Relaxed crystal structures

PbHf3O8 (P2), relaxed in r2SCAN:
{"group": "P2", "cell": {"a": 4.947, "b": 5.796, "c": 5.268, "beta": 89.69}, "sites": [["Pb", "1a", 0, 0.18, 0], ["Hf", "1b", 0, 0.8128, 0.5], ["Hf", "1c", 0.5, 0.6803, 0], ["Hf", "1d", 0.5, 0.3232, 0.5], ["O", "2e", 0.2794, 0.4038, 0.1793], ["O", "2e", 0.2304, 0.1029, 0.6614], ["O", "2e", 0.7252, 0.6069, 0.3234], ["O", "2e", 0.771, 0.8901, 0.8204]]}

Hf3SnO8 (Pmmm), relaxed in r2SCAN:
{"group": "Pmmm", "cell": {"a": 6.819, "b": 13.642, "c": 3.214}, "sites": [["Sn", "1a", 0, 0, 0], ["Sn", "1d", 0.5, 0, 0.5], ["Hf", "2o", 0.5, 0.2487, 0], ["Hf", "2n", 0, 0.2496, 0.5], ["Hf", "1e", 0, 0.5, 0], ["Hf", "1h", 0.5, 0.5, 0.5], ["O", "2i", 0.3053, 0, 0], ["O", "2k", 0.3052, 0.5, 0], ["O", "4y", 0.1946, 0.2494, 0], ["O", "2p", 0.5, 0.151, 0.5], ["O", "2p", 0.5, 0.3465, 0.5], ["O", "2n", 0, 0.0965, 0.5], ["O", "2n", 0, 0.4024, 0.5]]}

Ti3GeO8 (P-4m2), relaxed in r2SCAN:
{"group": "P-4m2", "cell": {"a": 3.736, "c": 9.635}, "sites": [["Ge", "1a", 0, 0, 0], ["Ti", "1c", 0.5, 0.5, 0.5], ["Ti", "2g", 0, 0.5, 0.2461], ["O", "2e", 0, 0, 0.1949], ["O", "2f", 0.5, 0.5, 0.2928], ["O", "2g", 0, 0.5, 0.0394], ["O", "2g", 0, 0.5, 0.4544]]}

Zr3SnO8 (P-4m2), relaxed in r2SCAN:
{"group": "P-4m2", "cell": {"a": 3.991, "c": 10.715}, "sites": [["Sn", "1a", 0, 0, 0], ["Zr", "1c", 0.5, 0.5, 0.5], ["Zr", "2g", 0, 0.5, 0.248], ["O", "2e", 0, 0, 0.1957], ["O", "2f", 0.5, 0.5, 0.2988], ["O", "2g", 0, 0.5, 0.0461], ["O", "2g", 0, 0.5, 0.45]]}

Hf3O4(CO4) (I-42m), relaxed in r2SCAN:
{"group": "I-42m", "cell": {"a": 4.827, "c": 10.334}, "sites": [["Hf", "2a", 0, 0, 0], ["Hf", "4d", 0, 0.5, 0.25], ["C", "2b", 0, 0, 0.5], ["O", "8i", 0.1803, 0.1803, 0.1626], ["O", "8i", 0.1766, 0.1766, 0.4245]]}

Ti3GeO8 (P4122), relaxed in r2SCAN:
{"group": "P4_122", "cell": {"a": 7.526, "c": 9.451}, "sites": [["Ge", "4c", 0.1215, 0.1215, 0.375], ["Ti", "4c", 0.6247, 0.6247, 0.375], ["Ti", "8d", 0.1254, 0.6214, 0.3759], ["O", "8d", 0.1235, 0.1225, 0.5771], ["O", "8d", 0.6245, 0.6256, 0.5842], ["O", "8d", 0.1256, 0.6264, 0.5824], ["O", "8d", 0.6284, 0.1237, 0.5849]]}
